Relaxed surfaces of Ta3Ni4Sn4 (I-42m)

Miller indices refer to the conventional cell with roughly a = 5.9 Å, c = 11.8 Å. A slab's termination, or an adsorbate's site, needn't be the most stable one. Unless it was free, the lattice is the bulk crystal's, which may come from another functional.

A (101) slab (16 Ni, 16 Sn and 12 Ta atoms), relaxed in RPBE with the first 29 atoms held:
44
Lattice="7.3467 0 0 -2.3894 11.0048 0 0 0 25.6758" pbc="T T F"
Sn -1.707 10.11 6.432
Ni 4.97 2.861 6.965
Ni 0.077 8.316 6.999
Sn 0.226 3.381 7.194
Sn 2.633 8.748 7.353
Ta 6.064 0.742 7.692
Ta 1.238 6.056 7.687
Ni 1.066 1.042 8.329
Ni 3.593 6.498 8.366
Sn 3.551 1.664 8.887
Ta 4.868 4.379 8.908
Sn -1.252 7.14 8.925
Ta 0.008 9.885 8.874
Ni -0.061 4.849 9.413
Ni 2.418 10.351 9.413
Ta 1.195 2.771 10.241
Ta 3.673 8.274 10.241
Sn 7.07 0.125 10.37
Sn 2.202 5.627 10.37
Ni 3.583 3.493 10.836
Ni -1.286 8.995 10.836
Sn 6.107 3.868 11.588
Sn 1.239 9.37 11.588
Ni 0.153 1.728 12.34
Ni 2.632 7.231 12.34
Sn 2.667 2.108 12.806
Sn 5.145 7.611 12.806
Ta 3.673 4.964 12.935
Ta -1.195 10.467 12.935
Ni 6.043 5.412 13.76
Ni 1.208 10.902 13.769
Sn 1.231 6.017 14.247
Sn 6.134 0.515 14.298
Ta -0.059 3.292 14.299
Ta 2.462 8.781 14.276
Ni 2.441 3.748 14.836
Ni 4.897 9.215 14.816
Ta 3.726 1.762 15.502
Ta -1.208 7.17 15.487
Sn -0.148 10.058 15.857
Sn 4.753 4.635 15.961
Ni 6.11 2.359 16.215
Ni 1.162 7.819 16.174
Sn 1.259 2.254 16.802

A (101) slab with Cl added as an adsorbate (1 Cl, 16 Ni, 16 Sn and 12 Ta atoms), relaxed in RPBE with the first 29 atoms held:
45
Lattice="7.3467 0 0 -2.3894 11.0048 0 0 0 25.6758" pbc="T T F"
Sn -1.707 10.11 6.432
Ni 4.97 2.861 6.965
Ni 0.077 8.316 6.999
Sn 0.226 3.381 7.194
Sn 2.633 8.748 7.353
Ta 6.064 0.742 7.692
Ta 1.238 6.056 7.687
Ni 1.066 1.042 8.329
Ni 3.593 6.498 8.366
Sn 3.551 1.664 8.887
Ta 4.868 4.379 8.908
Sn -1.252 7.14 8.925
Ta 0.008 9.885 8.874
Ni -0.061 4.849 9.413
Ni 2.418 10.351 9.413
Ta 1.195 2.771 10.241
Ta 3.673 8.274 10.241
Sn 7.07 0.125 10.37
Sn 2.202 5.627 10.37
Ni 3.583 3.493 10.836
Ni -1.286 8.995 10.836
Sn 6.107 3.868 11.588
Sn 1.239 9.37 11.588
Ni 0.153 1.728 12.34
Ni 2.632 7.231 12.34
Sn 2.667 2.108 12.806
Sn 5.145 7.611 12.806
Ta 3.673 4.964 12.935
Ta -1.195 10.467 12.935
Ni 1.208 10.888 13.748
Ni 6.049 5.409 13.759
Sn 6.11 0.54 14.23
Sn 1.221 6.003 14.236
Ta -0.035 3.286 14.297
Ta 2.43 8.788 14.287
Ni 2.462 3.74 14.838
Ni 4.937 9.304 14.788
Ta 3.736 1.749 15.509
Ta -1.237 7.132 15.509
Sn -0.094 10.069 15.845
Sn 4.809 4.552 15.948
Ni 6.143 2.307 16.201
Ni 1.088 7.758 16.164
Cl 3.779 8.204 16.527
Sn 1.279 2.252 16.829

A (101) slab with Cl added as an adsorbate (1 Cl, 16 Ni, 16 Sn and 12 Ta atoms), relaxed in RPBE with the first 29 atoms held:
45
Lattice="7.3467 0 0 -2.3894 11.0048 0 0 0 25.6758" pbc="T T F"
Sn 1.263 2.249 6.372
Ni 6.114 2.353 6.963
Ni 1.162 7.819 7.002
Sn 4.76 4.631 7.217
Sn -0.153 10.055 7.32
Ta 3.727 1.76 7.675
Ta -1.205 7.167 7.691
Ni 2.446 3.746 8.339
Ni 4.893 9.213 8.36
Sn 6.129 0.51 8.884
Ta -0.053 3.286 8.879
Sn 1.237 6.014 8.924
Ta 2.456 8.781 8.9
Ni 6.061 5.401 9.413
Ni 1.193 10.903 9.413
Ta 3.673 4.964 10.241
Ta -1.195 10.467 10.241
Sn 2.667 2.108 10.37
Sn 5.145 7.611 10.37
Ni 0.153 1.728 10.836
Ni 2.632 7.231 10.836
Sn 6.107 3.868 11.588
Sn 1.239 9.37 11.588
Ni 3.583 3.493 12.34
Ni -1.286 8.995 12.34
Sn 7.07 0.125 12.806
Sn 2.202 5.627 12.806
Ta 1.195 2.771 12.935
Ta 3.673 8.274 12.935
Ni 2.411 10.367 13.745
Ni -0.059 4.835 13.763
Sn 3.558 1.644 14.245
Sn -1.215 7.147 14.226
Ta 4.881 4.374 14.274
Ta 0.005 9.895 14.304
Ni 3.632 6.586 14.784
Ni 1.059 1.049 14.854
Ta 6.055 0.701 15.499
Ta 1.238 6.013 15.517
Sn 2.626 8.818 15.817
Sn 0.129 3.353 15.967
Ni 4.904 2.811 16.18
Ni 0.094 8.274 16.172
Cl 3.539 5.054 16.575
Sn -1.649 10.125 16.778

A (101) slab with Cl added as an adsorbate (1 Cl, 16 Ni, 16 Sn and 12 Ta atoms), relaxed in RPBE with the first 29 atoms held:
45
Lattice="7.3467 0 0 -2.3894 11.0048 0 0 0 25.6758" pbc="T T F"
Sn -1.707 10.11 6.432
Ni 4.97 2.861 6.965
Ni 0.077 8.316 6.999
Sn 0.226 3.381 7.194
Sn 2.633 8.748 7.353
Ta 6.064 0.742 7.692
Ta 1.238 6.056 7.687
Ni 1.066 1.042 8.329
Ni 3.593 6.498 8.366
Sn 3.551 1.664 8.887
Ta 4.868 4.379 8.908
Sn -1.252 7.14 8.925
Ta 0.008 9.885 8.874
Ni -0.061 4.849 9.413
Ni 2.418 10.351 9.413
Ta 1.195 2.771 10.241
Ta 3.673 8.274 10.241
Sn 7.07 0.125 10.37
Sn 2.202 5.627 10.37
Ni 3.583 3.493 10.836
Ni -1.286 8.995 10.836
Sn 6.107 3.868 11.588
Sn 1.239 9.37 11.588
Ni 0.153 1.728 12.34
Ni 2.632 7.231 12.34
Sn 2.667 2.108 12.806
Sn 5.145 7.611 12.806
Ta 3.673 4.964 12.935
Ta -1.195 10.467 12.935
Ni 1.237 10.907 13.744
Ni 6.025 5.406 13.778
Sn 1.2 6.038 14.191
Sn 6.161 0.51 14.311
Ta -0.075 3.291 14.297
Ta 2.509 8.793 14.275
Ni 2.405 3.755 14.813
Ni 4.956 9.201 14.85
Ta 3.73 1.766 15.479
Ta -1.219 7.116 15.607
Sn -0.068 10.05 15.805
Sn 4.69 4.6 15.935
Ni 6.101 2.36 16.22
Ni 1.209 7.788 16.177
Sn 1.255 2.248 16.769
Cl -0.247 6.893 17.837

A (101) slab with Cl added as an adsorbate (1 Cl, 16 Ni, 16 Sn and 12 Ta atoms), relaxed in RPBE with the first 29 atoms held:
45
Lattice="7.3467 0 0 -2.3894 11.0048 0 0 0 25.6758" pbc="T T F"
Sn -1.707 10.11 6.432
Ni 4.97 2.861 6.965
Ni 0.077 8.316 6.999
Sn 0.226 3.381 7.194
Sn 2.633 8.748 7.353
Ta 6.064 0.742 7.692
Ta 1.238 6.056 7.687
Ni 1.066 1.042 8.329
Ni 3.593 6.498 8.366
Sn 3.551 1.664 8.887
Ta 4.868 4.379 8.908
Sn -1.252 7.14 8.925
Ta 0.008 9.885 8.874
Ni -0.061 4.849 9.413
Ni 2.418 10.351 9.413
Ta 1.195 2.771 10.241
Ta 3.673 8.274 10.241
Sn 7.07 0.125 10.37
Sn 2.202 5.627 10.37
Ni 3.583 3.493 10.836
Ni -1.286 8.995 10.836
Sn 6.107 3.868 11.588
Sn 1.239 9.37 11.588
Ni 0.153 1.728 12.34
Ni 2.632 7.231 12.34
Sn 2.667 2.108 12.806
Sn 5.145 7.611 12.806
Ta 3.673 4.964 12.935
Ta -1.195 10.467 12.935
Ni 1.193 10.89 13.727
Ni 6.037 5.432 13.855
Sn 6.102 0.513 14.237
Ta 2.482 8.805 14.244
Ta -0.022 3.257 14.315
Sn 1.239 6.013 14.259
Ni 2.421 3.699 14.843
Ni 4.918 9.249 14.806
Ta 3.664 1.618 15.546
Ta -1.113 7.333 15.59
Sn 4.766 4.296 15.715
Sn -0.118 10.088 15.868
Ni 1.248 7.856 16.146
Ni 6.116 2.217 16.199
Sn 1.232 2.229 16.87
Cl 5.548 6.725 17.732

A (101) slab with OH added as an adsorbate (1 H, 16 Ni, 1 O, 16 Sn and 12 Ta atoms), relaxed in RPBE with the first 29 atoms held:
46
Lattice="7.3467 0 0 -2.3894 11.0048 0 0 0 25.6758" pbc="T T F"
Sn 1.263 2.249 6.372
Ni 6.114 2.353 6.963
Ni 1.162 7.819 7.002
Sn 4.76 4.631 7.217
Sn -0.153 10.055 7.32
Ta 3.727 1.76 7.675
Ta -1.205 7.167 7.691
Ni 2.446 3.746 8.339
Ni 4.893 9.213 8.36
Sn 6.129 0.51 8.884
Ta -0.053 3.286 8.879
Sn 1.237 6.014 8.924
Ta 2.456 8.781 8.9
Ni 6.061 5.401 9.413
Ni 1.193 10.903 9.413
Ta 3.673 4.964 10.241
Ta -1.195 10.467 10.241
Sn 2.667 2.108 10.37
Sn 5.145 7.611 10.37
Ni 0.153 1.728 10.836
Ni 2.632 7.231 10.836
Sn 6.107 3.868 11.588
Sn 1.239 9.37 11.588
Ni 3.583 3.493 12.34
Ni -1.286 8.995 12.34
Sn 7.07 0.125 12.806
Sn 2.202 5.627 12.806
Ta 1.195 2.771 12.935
Ta 3.673 8.274 12.935
Ni 2.411 10.349 13.731
Ni -0.023 4.834 13.856
Sn 3.554 1.63 14.221
Ta 4.832 4.403 14.279
Sn -1.221 7.146 14.272
Ta 0.006 9.881 14.295
Ni 1.047 1.003 14.846
Ni 3.611 6.536 14.805
Ta 6.009 0.587 15.544
Ta 1.332 6.192 15.609
Sn -0.056 3.173 15.748
Sn 2.696 8.811 15.839
Ni 4.815 2.775 16.18
Ni 0.127 8.38 16.189
Sn -1.626 10.155 16.851
O 1.317 5.342 17.339
H 2.145 5.146 17.808

A (101) slab with OH added as an adsorbate (1 H, 16 Ni, 1 O, 16 Sn and 12 Ta atoms), relaxed in RPBE with the first 29 atoms held:
46
Lattice="7.3467 0 0 -2.3894 11.0048 0 0 0 25.6758" pbc="T T F"
Sn 1.263 2.249 6.372
Ni 6.114 2.353 6.963
Ni 1.162 7.819 7.002
Sn 4.76 4.631 7.217
Sn -0.153 10.055 7.32
Ta 3.727 1.76 7.675
Ta -1.205 7.167 7.691
Ni 2.446 3.746 8.339
Ni 4.893 9.213 8.36
Sn 6.129 0.51 8.884
Ta -0.053 3.286 8.879
Sn 1.237 6.014 8.924
Ta 2.456 8.781 8.9
Ni 6.061 5.401 9.413
Ni 1.193 10.903 9.413
Ta 3.673 4.964 10.241
Ta -1.195 10.467 10.241
Sn 2.667 2.108 10.37
Sn 5.145 7.611 10.37
Ni 0.153 1.728 10.836
Ni 2.632 7.231 10.836
Sn 6.107 3.868 11.588
Sn 1.239 9.37 11.588
Ni 3.583 3.493 12.34
Ni -1.286 8.995 12.34
Sn 7.07 0.125 12.806
Sn 2.202 5.627 12.806
Ta 1.195 2.771 12.935
Ta 3.673 8.274 12.935
Ni 2.414 10.391 13.744
Ni -0.051 4.815 13.792
Sn -1.221 7.139 14.201
Sn 3.537 1.678 14.297
Ta 4.837 4.394 14.272
Ta 0.02 9.898 14.301
Ni 1.069 1.001 14.85
Ni 3.579 6.52 14.837
Ta 6.053 0.751 15.46
Ta 1.216 6.017 15.617
Sn 2.604 8.788 15.768
Sn 0.223 3.303 15.963
Ni 4.95 2.865 16.212
Ni 0.054 8.309 16.199
Sn -1.775 10.01 16.704
O 0.485 6.59 17.406
H -0.281 6.12 17.776

A (101) slab with OH added as an adsorbate (1 H, 16 Ni, 1 O, 16 Sn and 12 Ta atoms), relaxed in RPBE with the first 29 atoms held:
46
Lattice="7.3467 0 0 -2.3894 11.0048 0 0 0 25.6758" pbc="T T F"
Sn -1.707 10.11 6.432
Ni 4.97 2.861 6.965
Ni 0.077 8.316 6.999
Sn 0.226 3.381 7.194
Sn 2.633 8.748 7.353
Ta 6.064 0.742 7.692
Ta 1.238 6.056 7.687
Ni 1.066 1.042 8.329
Ni 3.593 6.498 8.366
Sn 3.551 1.664 8.887
Ta 4.868 4.379 8.908
Sn -1.252 7.14 8.925
Ta 0.008 9.885 8.874
Ni -0.061 4.849 9.413
Ni 2.418 10.351 9.413
Ta 1.195 2.771 10.241
Ta 3.673 8.274 10.241
Sn 7.07 0.125 10.37
Sn 2.202 5.627 10.37
Ni 3.583 3.493 10.836
Ni -1.286 8.995 10.836
Sn 6.107 3.868 11.588
Sn 1.239 9.37 11.588
Ni 0.153 1.728 12.34
Ni 2.632 7.231 12.34
Sn 2.667 2.108 12.806
Sn 5.145 7.611 12.806
Ta 3.673 4.964 12.935
Ta -1.195 10.467 12.935
Ni 1.236 10.905 13.748
Ni 6.019 5.399 13.78
Sn 1.195 6.034 14.173
Sn 6.161 0.511 14.312
Ta -0.073 3.29 14.3
Ta 2.516 8.788 14.284
Ni 2.401 3.752 14.817
Ni 4.961 9.21 14.854
Ta 3.73 1.761 15.478
Ta -1.233 7.105 15.617
Sn -0.067 10.044 15.81
Sn 4.682 4.587 15.936
Ni 1.201 7.777 16.137
Ni 6.103 2.358 16.228
Sn 1.257 2.231 16.768
O -0.329 6.952 17.412
H -0.181 6.071 17.796

A (101) slab (16 Ni, 16 Sn and 12 Ta atoms), relaxed in RPBE with the first 29 atoms held:
44
Lattice="7.3467 0 0 -2.3894 11.0048 0 0 0 25.6758" pbc="T T F"
Sn 1.263 2.249 6.372
Ni 6.114 2.353 6.963
Ni 1.162 7.819 7.002
Sn 4.76 4.631 7.217
Sn -0.153 10.055 7.32
Ta 3.727 1.76 7.675
Ta -1.205 7.167 7.691
Ni 2.446 3.746 8.339
Ni 4.893 9.213 8.36
Sn 6.129 0.51 8.884
Ta -0.053 3.286 8.879
Sn 1.237 6.014 8.924
Ta 2.456 8.781 8.9
Ni 6.061 5.401 9.413
Ni 1.193 10.903 9.413
Ta 3.673 4.964 10.241
Ta -1.195 10.467 10.241
Sn 2.667 2.108 10.37
Sn 5.145 7.611 10.37
Ni 0.153 1.728 10.836
Ni 2.632 7.231 10.836
Sn 6.107 3.868 11.588
Sn 1.239 9.37 11.588
Ni 3.583 3.493 12.34
Ni -1.286 8.995 12.34
Sn 7.07 0.125 12.806
Sn 2.202 5.627 12.806
Ta 1.195 2.771 12.935
Ta 3.673 8.274 12.935
Ni -0.047 4.833 13.766
Ni 2.42 10.374 13.776
Sn -1.243 7.136 14.244
Sn 3.55 1.674 14.299
Ta 4.872 4.379 14.268
Ta 0.01 9.89 14.301
Ni 1.068 1.039 14.846
Ni 3.599 6.499 14.808
Ta 6.07 0.752 15.49
Ta 1.245 6.052 15.491
Sn 2.638 8.75 15.823
Sn 0.237 3.377 15.987
Ni 4.977 2.871 16.215
Ni 0.082 8.313 16.173
Sn -1.709 10.1 16.736
